Relaxed structures from a DFT study of Na on Hf's site in HfZrO4 (P21)

They can include metastable forms and reference structures, such as a clean host or a free molecule. Learned potentials proposed many of the starting structures, and made any amorphous part.

A periodic cell (Hf31NaO128Zr32, charge -3), relaxed in r2SCAN:
192
Lattice="10.1016 -10.1551 -0.0009 -10.1016 -10.1551 0.0009 -10.097 0 -10.5312" pbc="T T T"
Hf -13.962 -15.241 -10.364
Hf -8.924 -15.208 -10.361
Na -18.996 -10.188 -10.389
Hf -3.869 -10.166 -10.362
Hf -13.975 -10.137 -10.377
Hf -8.921 -10.141 -10.368
Hf -13.972 -5.069 -10.363
Hf -8.913 -5.073 -10.356
O -2.874 -11.973 -9.85
O -7.903 -6.911 -9.851
O -7.866 -16.962 -9.829
O -12.945 -11.947 -9.833
O -7.902 -11.941 -9.839
O -12.937 -6.869 -9.842
O -2.84 -6.882 -9.833
O -7.871 -2.085 -9.783
O -5.245 -13.953 -9.346
O -10.291 -13.923 -9.333
O -15.301 -8.858 -9.349
O -10.284 -8.876 -9.34
O -5.253 -8.882 -9.34
O -10.306 -3.839 -9.344
O -5.235 -3.815 -9.332
O -0.342 -8.781 -9.187
O -5.201 -16.478 -9.103
O -10.257 -16.44 -9.143
O -0.275 -11.501 -9.094
O -15.332 -11.412 -9.142
O -10.28 -11.403 -9.141
O -5.249 -11.422 -9.129
O -10.28 -6.356 -9.132
O -5.223 -6.353 -9.129
O -12.985 -14.521 -8.609
O -7.932 -14.482 -8.608
O -2.894 -14.528 -8.604
O -7.943 -9.454 -8.609
O -2.942 -9.495 -8.585
O -12.977 -9.438 -8.62
O -7.983 -4.491 -8.558
O -7.855 -19.475 -8.534
Zr -8.915 -17.791 -8.105
Zr -13.975 -12.674 -8.072
Zr -8.914 -12.664 -8.068
Zr -3.857 -12.677 -8.074
Zr -13.969 -7.599 -8.069
Zr -8.906 -7.599 -8.072
Zr -3.844 -7.623 -8.073
Zr -8.926 -2.517 -8.121
Zr -16.36 -10.128 -7.755
Zr -1.134 -10.131 -7.777
Zr -11.269 -15.218 -7.737
Zr -6.238 -15.222 -7.733
Zr -11.283 -10.136 -7.746
Zr -6.223 -10.135 -7.736
Zr -11.274 -5.06 -7.744
Zr -6.232 -5.078 -7.736
O -7.215 -17.018 -7.157
O -12.253 -11.98 -7.2
O -7.208 -11.969 -7.186
O -2.183 -11.997 -7.17
O -12.247 -6.907 -7.2
O -7.185 -6.932 -7.2
O -2.154 -6.894 -7.194
O -7.215 -1.807 -7.174
O -4.872 -13.951 -6.671
O -9.915 -13.945 -6.669
O -14.968 -8.87 -6.676
O -9.919 -8.875 -6.696
O -4.869 -8.873 -6.667
O -9.923 -3.802 -6.669
O -4.868 -3.8 -6.679
O 0.223 -8.873 -6.621
O -9.916 -16.479 -6.456
O -4.842 -16.489 -6.458
O -14.935 -11.423 -6.466
O -9.9 -11.41 -6.492
O -4.856 -11.406 -6.471
O 0.192 -11.402 -6.467
O -9.896 -6.338 -6.47
O -4.848 -6.339 -6.465
O -7.254 -14.47 -5.955
O -2.197 -14.496 -5.968
O -12.305 -9.408 -5.978
O -7.246 -9.405 -5.975
O -2.197 -9.392 -5.979
O -7.243 -4.333 -5.963
O -2.2 -4.322 -5.968
O 2.88 -9.417 -5.916
Hf -1.169 -12.679 -5.457
Hf -6.226 -2.519 -5.455
Hf -6.226 -17.762 -5.442
Hf -11.272 -12.676 -5.444
Hf -6.222 -12.672 -5.429
Hf -11.269 -7.607 -5.444
Hf -6.219 -7.608 -5.431
Hf -1.162 -7.611 -5.445
Hf -8.927 -15.217 -5.087
Hf -3.872 -15.222 -5.096
Hf -13.982 -10.142 -5.1
Hf -8.925 -10.144 -5.11
Hf -3.865 -10.145 -5.102
Hf 1.176 -10.139 -5.105
Hf -8.927 -5.064 -5.102
Hf -3.875 -5.063 -5.103
O -2.841 -17.024 -4.573
O 2.202 -11.951 -4.566
O -7.905 -11.944 -4.568
O -2.837 -11.941 -4.562
O -7.896 -6.86 -4.588
O -2.838 -6.858 -4.576
O 2.205 -6.864 -4.558
O -2.854 -1.795 -4.577
O -5.246 -13.953 -4.072
O -0.197 -13.948 -4.072
O -10.286 -8.875 -4.122
O -5.236 -8.868 -4.066
O -0.194 -8.868 -4.055
O 4.857 -8.87 -4.066
O -5.249 -3.794 -4.08
O -0.202 -3.787 -4.059
O -5.22 -16.494 -3.861
O -0.18 -16.492 -3.862
O -10.305 -11.404 -3.924
O -5.218 -11.418 -3.883
O -0.177 -11.41 -3.867
O 4.864 -11.408 -3.871
O -5.228 -6.327 -3.87
O -0.177 -6.331 -3.856
O -2.895 -19.593 -3.356
O -2.888 -14.511 -3.351
O 2.155 -14.509 -3.352
O -7.954 -9.444 -3.369
O -2.872 -9.434 -3.359
O -7.95 -14.531 -3.33
O 2.147 -9.444 -3.332
O -2.898 -4.371 -3.343
Zr -3.851 -17.761 -2.794
Zr -3.877 -12.668 -2.804
Zr 1.182 -12.674 -2.808
Zr -8.945 -12.64 -2.777
Zr -8.925 -7.616 -2.79
Zr -3.861 -7.589 -2.807
Zr 1.183 -7.596 -2.798
Zr -3.874 -2.52 -2.802
Zr -6.237 -15.223 -2.474
Zr -1.184 -15.22 -2.462
Zr -11.261 -10.152 -2.462
Zr -1.178 -10.135 -2.473
Zr 3.865 -10.134 -2.476
Zr -6.236 -5.053 -2.471
Zr -1.182 -5.054 -2.454
Zr -6.248 -10.119 -2.418
O -2.184 -17.013 -1.914
O -7.191 -12.006 -1.93
O -2.155 -11.975 -1.93
O 2.887 -11.976 -1.931
O -7.216 -6.854 -1.945
O -2.143 -6.912 -1.929
O 2.905 -6.927 -1.937
O -2.223 -1.821 -1.909
O -10.056 -8.78 -1.521
O -4.854 -13.969 -1.417
O 0.174 -13.938 -1.41
O -4.756 -8.868 -1.415
O 0.192 -8.876 -1.404
O 5.226 -8.878 -1.412
O -4.871 -3.791 -1.409
O 0.202 -3.824 -1.392
O -9.977 -11.472 -1.333
O -4.855 -16.5 -1.196
O 0.204 -16.463 -1.195
O -4.838 -11.41 -1.213
O 0.201 -11.408 -1.206
O 5.221 -11.408 -1.205
O -4.855 -6.325 -1.208
O 0.203 -6.346 -1.196
O -7.124 -9.316 -0.802
O -2.201 -14.47 -0.696
O 2.843 -14.459 -0.714
O -2.165 -9.428 -0.692
O 2.854 -9.416 -0.701
O 7.872 -9.411 -0.696
O 2.888 -4.405 -0.693
O -2.199 -4.341 -0.705
Hf -1.133 -17.804 -0.162
Hf -6.23 -12.711 -0.181
Hf -1.175 -12.674 -0.177
Hf 3.875 -12.682 -0.173
Hf -6.249 -7.636 -0.195
Hf -1.168 -7.611 -0.169
Hf 3.885 -7.613 -0.177
Hf -1.129 -2.489 -0.173

A periodic cell (Hf31NaO128Zr32, charge -1), relaxed in r2SCAN:
192
Lattice="10.1016 -10.1551 -0.0009 -10.1016 -10.1551 0.0009 -10.097 0 -10.5312" pbc="T T T"
Hf -13.962 -15.248 -10.368
Hf -8.93 -15.167 -10.351
Na -19.217 -10.273 -10.407
Hf -13.97 -10.151 -10.362
Hf -3.868 -10.171 -10.362
Hf -8.914 -10.141 -10.367
O -17.401 -9.254 -10.375
Hf -8.905 -5.078 -10.357
Hf -13.942 -5.045 -10.355
O -7.894 -6.918 -9.852
O -7.861 -16.861 -9.755
O -2.877 -11.983 -9.844
O -12.942 -11.939 -9.835
O -7.9 -11.94 -9.838
O -12.921 -6.852 -9.82
O -2.833 -6.881 -9.831
O -7.883 -2.116 -9.786
O -5.239 -13.954 -9.341
O -10.301 -13.911 -9.313
O -10.278 -8.875 -9.347
O -5.245 -8.885 -9.344
O -15.194 -8.823 -9.295
O -10.298 -3.847 -9.337
O -5.228 -3.818 -9.329
O -0.287 -8.769 -9.185
O -5.192 -16.469 -9.102
O -10.267 -16.416 -9.13
O -0.282 -11.517 -9.076
O -15.32 -11.416 -9.145
O -10.275 -11.396 -9.135
O -5.244 -11.42 -9.119
O -10.27 -6.357 -9.133
O -5.217 -6.354 -9.127
O -17.761 -9.259 -8.92
O -12.985 -14.524 -8.609
O -2.878 -14.525 -8.597
O -7.934 -14.445 -8.596
O -12.939 -9.452 -8.606
O -7.934 -9.458 -8.6
O -2.92 -9.486 -8.588
O -7.975 -4.511 -8.551
Zr -8.973 -17.698 -8.11
Zr -13.945 -12.699 -8.071
Zr -3.851 -12.678 -8.066
Zr -8.914 -12.647 -8.058
Zr -8.896 -7.595 -8.072
Zr -3.84 -7.621 -8.077
Zr -8.912 -2.537 -8.112
Zr -13.91 -7.593 -8.047
Zr -1.131 -10.138 -7.778
Zr -11.282 -15.191 -7.715
Zr -6.252 -15.213 -7.735
Zr -16.219 -10.161 -7.709
Zr -11.253 -10.131 -7.73
Zr -6.217 -10.137 -7.73
Zr -11.251 -5.062 -7.737
Zr -6.222 -5.088 -7.73
O -7.212 -17.037 -7.176
O -12.229 -11.997 -7.197
O -7.204 -11.968 -7.173
O -2.188 -11.979 -7.154
O -12.203 -6.913 -7.184
O -7.173 -6.945 -7.184
O -2.15 -6.888 -7.181
O -7.197 -1.774 -7.182
O -4.873 -13.963 -6.678
O -9.911 -13.938 -6.651
O -9.892 -8.87 -6.681
O -4.852 -8.882 -6.676
O 0.26 -8.876 -6.665
O -9.913 -3.803 -6.66
O -4.859 -3.8 -6.671
O -14.918 -8.88 -6.647
O -9.899 -16.476 -6.475
O -4.84 -16.499 -6.467
O -14.916 -11.416 -6.48
O -9.876 -11.4 -6.462
O -4.852 -11.419 -6.459
O 0.197 -11.405 -6.47
O -9.869 -6.337 -6.459
O -4.842 -6.342 -6.45
O 2.843 -9.397 -6.084
O -7.252 -14.477 -5.96
O -2.191 -14.494 -5.968
O -12.271 -9.415 -5.957
O -2.165 -9.39 -5.969
O -7.242 -4.326 -5.961
O -2.199 -4.33 -5.952
O -7.229 -9.414 -5.928
Hf -6.22 -17.757 -5.455
Hf -1.157 -12.686 -5.456
Hf -11.263 -12.673 -5.431
Hf -6.219 -12.698 -5.446
Hf -11.239 -7.609 -5.427
Hf -6.209 -7.614 -5.425
Hf -1.164 -7.602 -5.442
Hf -6.218 -2.538 -5.449
Hf -8.922 -15.215 -5.078
Hf -3.861 -15.233 -5.103
Hf -3.825 -10.154 -5.134
Hf -13.946 -10.143 -5.075
Hf -8.911 -10.146 -5.085
Hf 1.18 -10.145 -5.122
Hf -8.918 -5.067 -5.09
Hf -3.869 -5.081 -5.081
O -2.832 -17.033 -4.575
O -2.822 -11.946 -4.554
O 2.214 -11.949 -4.575
O 2.213 -6.863 -4.57
O -2.847 -1.798 -4.57
O -7.857 -11.913 -4.52
O -7.871 -6.864 -4.543
O -2.843 -6.891 -4.545
O -5.228 -13.958 -4.076
O -0.184 -13.948 -4.063
O -10.241 -8.874 -4.097
O -5.213 -8.905 -4.094
O -0.195 -8.875 -4.074
O 4.847 -8.886 -4.083
O -5.257 -3.824 -4.071
O -0.194 -3.788 -4.049
O -5.215 -16.502 -3.871
O -0.174 -16.489 -3.854
O -10.288 -11.407 -3.914
O -5.191 -11.444 -3.887
O -0.164 -11.405 -3.871
O 4.871 -11.423 -3.878
O -0.169 -6.336 -3.869
O -5.22 -6.367 -3.833
O 2.174 -9.436 -3.388
O -2.885 -19.589 -3.348
O -7.934 -14.516 -3.339
O -2.876 -14.529 -3.348
O 2.162 -14.53 -3.328
O -2.911 -9.464 -3.326
O -2.892 -4.376 -3.337
O -7.919 -9.45 -3.214
Zr -3.848 -17.758 -2.797
Zr -8.952 -12.653 -2.766
Zr -3.826 -12.709 -2.791
Zr 1.19 -12.674 -2.806
Zr -8.923 -7.59 -2.758
Zr -3.876 -7.632 -2.771
Zr 1.192 -7.606 -2.805
Zr -3.878 -2.535 -2.796
Zr -6.173 -10.247 -2.579
Zr -6.229 -15.233 -2.481
Zr -1.172 -15.22 -2.451
Zr -11.262 -10.157 -2.457
Zr -1.172 -10.141 -2.483
Zr 3.874 -10.142 -2.48
Zr -6.236 -5.086 -2.452
Zr -1.176 -5.069 -2.458
O -2.176 -17.019 -1.911
O -2.134 -11.979 -1.928
O 2.887 -11.976 -1.93
O -7.208 -11.946 -1.886
O -2.152 -6.915 -1.93
O 2.908 -6.929 -1.946
O -2.239 -1.819 -1.903
O -7.206 -6.935 -1.834
O -10.044 -8.789 -1.506
O -4.855 -13.974 -1.419
O 0.183 -13.929 -1.396
O -5.084 -8.896 -1.388
O 0.175 -8.883 -1.418
O 5.235 -8.885 -1.419
O -4.875 -3.807 -1.407
O 0.209 -3.842 -1.39
O -10.007 -11.509 -1.347
O -4.85 -16.504 -1.202
O 0.209 -16.459 -1.177
O -4.82 -11.417 -1.23
O 0.199 -11.399 -1.204
O 5.218 -11.415 -1.2
O 0.206 -6.356 -1.201
O -4.806 -6.338 -1.185
O -2.203 -14.461 -0.697
O 2.855 -14.473 -0.705
O -2.246 -9.376 -0.73
O 2.848 -9.412 -0.722
O 7.89 -9.419 -0.684
O 2.893 -4.403 -0.703
O -2.186 -4.339 -0.707
Hf -1.14 -17.808 -0.166
Hf -6.23 -12.726 -0.172
Hf -1.165 -12.668 -0.168
Hf 3.877 -12.685 -0.167
Hf -1.162 -7.603 -0.17
Hf 3.889 -7.62 -0.182
Hf -1.145 -2.517 -0.169
Hf -6.185 -7.502 -0.04

A periodic cell (Hf31NaO128Zr32, charge +1), relaxed in r2SCAN:
192
Lattice="10.1016 -10.1551 -0.0009 -10.1016 -10.1551 0.0009 -10.097 0 -10.5312" pbc="T T T"
Hf -13.999 -15.218 -10.368
Hf -8.921 -15.245 -10.368
Hf -13.973 -10.168 -10.363
Hf -8.931 -10.155 -10.358
Hf -3.828 -10.165 -10.384
Hf -8.91 -5.094 -10.356
Hf -13.93 -5.04 -10.349
Na -19.11 -10.447 -10.223
O -7.836 -16.942 -9.805
O -2.851 -11.955 -9.846
O -12.945 -11.949 -9.828
O -7.887 -11.933 -9.831
O -12.932 -6.865 -9.813
O -7.9 -6.929 -9.841
O -2.855 -6.85 -9.821
O -7.88 -2.145 -9.766
O -15.33 -8.865 -9.389
O -5.224 -8.896 -9.356
O -10.289 -13.949 -9.337
O -5.239 -13.947 -9.343
O -10.304 -8.893 -9.319
O -0.26 -8.817 -9.269
O -10.296 -3.874 -9.337
O -5.25 -3.819 -9.324
O -10.27 -16.455 -9.143
O -5.194 -16.473 -9.116
O -15.336 -11.425 -9.14
O -10.287 -11.418 -9.127
O -5.202 -11.4 -9.143
O -10.281 -6.379 -9.13
O -5.223 -6.359 -9.126
O -0.289 -11.573 -9.036
O -2.856 -9.419 -8.681
O -7.82 -19.477 -8.571
O -12.987 -14.513 -8.62
O -7.944 -14.492 -8.634
O -2.876 -14.511 -8.601
O -12.999 -9.459 -8.597
O -7.946 -9.459 -8.597
O -7.985 -4.528 -8.549
Zr -8.93 -17.771 -8.102
Zr -13.968 -12.697 -8.06
Zr -8.915 -12.677 -8.08
Zr -3.854 -12.679 -8.065
Zr -13.937 -7.605 -8.055
Zr -8.906 -7.605 -8.064
Zr -3.865 -7.624 -8.061
Zr -8.91 -2.573 -8.079
Zr -6.226 -10.162 -7.754
Zr -1.121 -10.146 -7.782
Zr -11.279 -15.214 -7.735
Zr -6.254 -15.214 -7.737
Zr -16.308 -10.153 -7.74
Zr -11.279 -10.138 -7.724
Zr -11.27 -5.086 -7.743
Zr -6.235 -5.097 -7.731
O -7.222 -17.017 -7.168
O -12.266 -11.973 -7.165
O -7.206 -11.988 -7.195
O -7.182 -6.953 -7.18
O -12.244 -6.923 -7.166
O -2.163 -6.881 -7.193
O -7.203 -1.799 -7.173
O -2.215 -11.934 -7.144
O -4.878 -13.965 -6.685
O -9.923 -13.948 -6.667
O -14.965 -8.879 -6.677
O -4.865 -8.9 -6.703
O 0.218 -8.88 -6.655
O -9.936 -3.819 -6.663
O -4.872 -3.816 -6.675
O -9.911 -8.881 -6.624
O -9.913 -16.482 -6.468
O -4.845 -16.499 -6.474
O -14.921 -11.435 -6.458
O -9.885 -11.412 -6.482
O -4.872 -11.424 -6.459
O 0.196 -11.42 -6.456
O -9.893 -6.352 -6.46
O -4.841 -6.36 -6.463
O -7.27 -14.47 -5.973
O -2.207 -14.48 -5.98
O -2.191 -9.378 -6.002
O 2.843 -9.405 -5.981
O -7.26 -4.319 -5.975
O -2.219 -4.299 -5.967
O -12.29 -9.403 -5.941
O -7.251 -9.414 -5.943
Hf -6.24 -17.743 -5.452
Hf -11.257 -12.693 -5.46
Hf -6.231 -12.707 -5.451
Hf -1.172 -12.686 -5.453
Hf -6.181 -7.632 -5.45
Hf -1.157 -7.607 -5.45
Hf -6.244 -2.533 -5.463
Hf -11.266 -7.619 -5.404
Hf -8.936 -15.227 -5.082
Hf -3.877 -15.226 -5.121
Hf -3.812 -10.176 -5.146
Hf 1.157 -10.158 -5.095
Hf -14.011 -10.115 -5.107
Hf -8.936 -10.145 -5.099
Hf -3.867 -5.095 -5.099
Hf -8.955 -5.027 -5.129
O -2.836 -17.013 -4.559
O 2.192 -11.97 -4.559
O -2.84 -6.881 -4.563
O 2.202 -6.855 -4.552
O -7.86 -6.831 -4.578
O -2.824 -11.953 -4.548
O -7.83 -11.875 -4.518
O -2.715 -1.637 -4.429
O -5.231 -13.958 -4.081
O -0.201 -13.942 -4.069
O -5.195 -8.918 -4.124
O -0.207 -8.88 -4.063
O 4.809 -8.872 -4.08
O -5.256 -3.816 -4.084
O -0.203 -3.797 -4.052
O -10.233 -11.45 -3.955
O -5.234 -16.491 -3.882
O -0.176 -16.472 -3.892
O -5.172 -11.455 -3.874
O -0.174 -11.414 -3.853
O 4.866 -11.42 -3.898
O -10.264 -8.881 -3.924
O -5.224 -6.368 -3.857
O -0.175 -6.339 -3.86
O -2.968 -19.542 -3.361
O -2.881 -14.536 -3.351
O 2.151 -9.454 -3.353
O -7.852 -9.358 -3.359
O -2.903 -4.367 -3.356
O 2.145 -14.551 -3.348
O -7.932 -14.491 -3.346
O -2.896 -9.465 -3.341
Zr -8.815 -7.492 -2.901
Zr -3.883 -17.731 -2.801
Zr -8.934 -12.657 -2.76
Zr -3.818 -12.725 -2.788
Zr 1.179 -12.702 -2.797
Zr -3.851 -7.627 -2.803
Zr 1.179 -7.613 -2.796
Zr -3.961 -2.572 -2.819
Zr -11.515 -10.46 -2.654
Zr -6.126 -10.253 -2.59
Zr -1.208 -15.265 -2.465
Zr -6.244 -15.238 -2.485
Zr -1.177 -10.153 -2.469
Zr 3.866 -10.142 -2.47
Zr -6.232 -5.057 -2.476
Zr -1.183 -5.063 -2.46
O -2.193 -17.038 -1.894
O -2.142 -11.988 -1.915
O 2.901 -12 -1.941
O -7.237 -11.886 -1.87
O -7.158 -6.856 -1.895
O -2.15 -6.918 -1.931
O 2.903 -6.936 -1.938
O -2.289 -1.947 -1.869
O -4.87 -13.971 -1.418
O 0.178 -14.041 -1.407
O -10.061 -11.434 -1.369
O -5.024 -8.883 -1.431
O 0.176 -8.904 -1.394
O 5.264 -8.889 -1.406
O -4.875 -3.803 -1.402
O 0.211 -3.818 -1.389
O 0.202 -16.695 -1.206
O -4.865 -16.499 -1.195
O 0.204 -11.454 -1.191
O -4.839 -11.412 -1.23
O 5.231 -11.414 -1.214
O -8.595 -8.984 -1.226
O 0.202 -6.357 -1.201
O -4.787 -6.315 -1.199
O 8.073 -9.433 -0.813
O -2.221 -14.483 -0.708
O 2.85 -14.479 -0.711
O -2.245 -9.387 -0.717
O 2.851 -9.429 -0.711
O -2.167 -4.367 -0.692
O 2.877 -4.39 -0.713
O -7.466 -9.205 -0.548
Hf -6.235 -12.733 -0.169
Hf -1.176 -12.707 -0.162
Hf 3.873 -12.686 -0.17
Hf -1.169 -7.611 -0.168
Hf 3.882 -7.63 -0.174
Hf -1.251 -17.787 -0.084
Hf -6.134 -7.463 -0.119
Hf -1.125 -2.527 -0.142

A periodic cell (Hf31NaO128Zr32, charge -2, atomic moments summing to 0.8 μB), relaxed in r2SCAN:
192
Lattice="10.1016 -10.1551 -0.0009 -10.1016 -10.1551 0.0009 -10.097 0 -10.5312" pbc="T T T"
Hf -13.962 -15.242 -10.36
Hf -8.928 -15.196 -10.355
Na -19.066 -10.206 -10.351
Hf -3.87 -10.165 -10.36
Hf -13.974 -10.144 -10.38
Hf -8.922 -10.139 -10.365
Hf -8.911 -5.073 -10.355
Hf -13.951 -5.045 -10.359
O -7.857 -16.949 -9.824
O -2.878 -11.976 -9.849
O -12.948 -11.94 -9.833
O -7.906 -11.943 -9.84
O -12.945 -6.865 -9.843
O -7.904 -6.911 -9.848
O -2.837 -6.879 -9.831
O -7.872 -2.079 -9.785
O -15.342 -8.868 -9.392
O -5.243 -13.953 -9.344
O -10.294 -13.92 -9.327
O -10.294 -8.875 -9.338
O -5.254 -8.881 -9.34
O -10.305 -3.839 -9.341
O -5.234 -3.815 -9.329
O -0.348 -8.777 -9.181
O -5.209 -16.481 -9.119
O -10.25 -16.438 -9.146
O -0.283 -11.505 -9.086
O -15.335 -11.412 -9.142
O -10.283 -11.4 -9.136
O -5.252 -11.419 -9.125
O -10.284 -6.355 -9.133
O -5.223 -6.352 -9.126
O -12.983 -14.516 -8.608
O -7.931 -14.474 -8.609
O -2.89 -14.525 -8.602
O -7.947 -9.455 -8.599
O -2.944 -9.496 -8.582
O -12.998 -9.436 -8.619
O -7.981 -4.488 -8.558
O -7.859 -19.481 -8.549
Zr -8.917 -17.791 -8.103
Zr -13.976 -12.675 -8.068
Zr -8.918 -12.659 -8.066
Zr -3.858 -12.671 -8.072
Zr -13.96 -7.599 -8.065
Zr -8.91 -7.597 -8.071
Zr -3.843 -7.622 -8.073
Zr -8.925 -2.518 -8.119
Zr -1.135 -10.13 -7.774
Zr -11.27 -15.216 -7.736
Zr -6.245 -15.217 -7.729
Zr -16.369 -10.138 -7.75
Zr -11.287 -10.132 -7.743
Zr -6.225 -10.135 -7.734
Zr -11.268 -5.056 -7.742
Zr -6.231 -5.078 -7.734
O -7.214 -17.017 -7.161
O -12.252 -11.977 -7.198
O -7.211 -11.967 -7.182
O -2.189 -11.989 -7.163
O -12.251 -6.908 -7.202
O -7.188 -6.934 -7.194
O -2.153 -6.891 -7.191
O -7.217 -1.811 -7.171
O -4.875 -13.952 -6.675
O -9.916 -13.939 -6.666
O -14.975 -8.871 -6.692
O -9.921 -8.873 -6.691
O -4.871 -8.874 -6.671
O -9.92 -3.8 -6.667
O -4.867 -3.8 -6.674
O 0.226 -8.87 -6.62
O -9.911 -16.475 -6.46
O -4.842 -16.489 -6.466
O -14.937 -11.423 -6.464
O -9.898 -11.399 -6.48
O -4.861 -11.409 -6.466
O 0.191 -11.401 -6.466
O -9.899 -6.337 -6.469
O -4.848 -6.339 -6.461
O -7.257 -14.467 -5.96
O -2.195 -14.496 -5.969
O -12.305 -9.404 -5.977
O -2.19 -9.386 -5.978
O -7.242 -4.336 -5.958
O -2.198 -4.322 -5.964
O -7.247 -9.405 -5.945
O 2.876 -9.417 -5.922
Hf -1.166 -12.679 -5.456
Hf -6.225 -2.522 -5.451
Hf -6.227 -17.762 -5.445
Hf -11.273 -12.674 -5.439
Hf -6.226 -12.682 -5.437
Hf -11.269 -7.607 -5.443
Hf -6.22 -7.603 -5.434
Hf -1.154 -7.603 -5.446
Hf -8.929 -15.215 -5.084
Hf -3.871 -15.225 -5.102
Hf -13.981 -10.144 -5.098
Hf -8.929 -10.148 -5.103
Hf -3.844 -10.148 -5.123
Hf 1.174 -10.14 -5.103
Hf -8.929 -5.06 -5.104
Hf -3.871 -5.065 -5.101
O -2.842 -17.025 -4.576
O 2.201 -11.955 -4.563
O -7.888 -11.922 -4.552
O -2.835 -11.943 -4.562
O -7.896 -6.86 -4.574
O -2.84 -6.865 -4.572
O 2.207 -6.861 -4.559
O -2.854 -1.794 -4.574
O -5.241 -13.952 -4.075
O -0.193 -13.944 -4.068
O -10.262 -8.865 -4.11
O -5.228 -8.884 -4.084
O -0.199 -8.866 -4.052
O 4.859 -8.873 -4.072
O -5.254 -3.803 -4.073
O -0.198 -3.781 -4.056
O -5.218 -16.495 -3.864
O -0.191 -16.482 -3.87
O -10.298 -11.398 -3.914
O -5.208 -11.425 -3.881
O -0.178 -11.407 -3.864
O 4.865 -11.411 -3.868
O -5.226 -6.341 -3.86
O -0.176 -6.327 -3.859
O -2.885 -19.59 -3.357
O -2.885 -14.514 -3.352
O -2.885 -9.442 -3.354
O -7.944 -14.522 -3.334
O 2.151 -14.525 -3.34
O -7.928 -9.437 -3.282
O 2.146 -9.444 -3.332
O -2.896 -4.369 -3.343
Zr -3.848 -17.761 -2.794
Zr -3.855 -12.688 -2.801
Zr 1.181 -12.672 -2.805
Zr -8.941 -12.637 -2.766
Zr -8.947 -7.585 -2.789
Zr -3.85 -7.599 -2.809
Zr 1.185 -7.596 -2.797
Zr -3.871 -2.518 -2.799
Zr -6.235 -15.225 -2.477
Zr -1.183 -15.212 -2.457
Zr -6.181 -10.16 -2.513
Zr -11.259 -10.149 -2.45
Zr -1.175 -10.132 -2.472
Zr 3.865 -10.136 -2.475
Zr -6.231 -5.051 -2.48
Zr -1.176 -5.049 -2.458
O -2.176 -17.012 -1.914
O -7.182 -11.987 -1.931
O -2.153 -11.974 -1.927
O 2.886 -11.981 -1.928
O -7.2 -6.913 -1.921
O -2.147 -6.906 -1.93
O 2.905 -6.924 -1.937
O -2.222 -1.813 -1.905
O -10.038 -8.778 -1.507
O -4.853 -13.967 -1.417
O 0.177 -13.932 -1.401
O -4.835 -8.869 -1.425
O 0.186 -8.873 -1.401
O 5.227 -8.878 -1.414
O -4.872 -3.789 -1.411
O 0.205 -3.822 -1.39
O -9.977 -11.472 -1.327
O -4.853 -16.499 -1.197
O 0.214 -16.456 -1.201
O -4.845 -11.402 -1.217
O 0.196 -11.402 -1.203
O 5.219 -11.409 -1.2
O -4.838 -6.309 -1.205
O 0.201 -6.343 -1.197
O -7.204 -9.305 -0.761
O -2.202 -14.465 -0.697
O 2.855 -14.481 -0.714
O -2.191 -9.41 -0.703
O 2.852 -9.416 -0.7
O 7.878 -9.406 -0.692
O 2.887 -4.401 -0.696
O -2.192 -4.332 -0.707
Hf -1.133 -17.798 -0.159
Hf -6.233 -12.718 -0.179
Hf -1.174 -12.671 -0.171
Hf 3.873 -12.684 -0.17
Hf -1.168 -7.605 -0.17
Hf 3.885 -7.613 -0.178
Hf -6.194 -7.525 -0.16
Hf -1.129 -2.49 -0.17
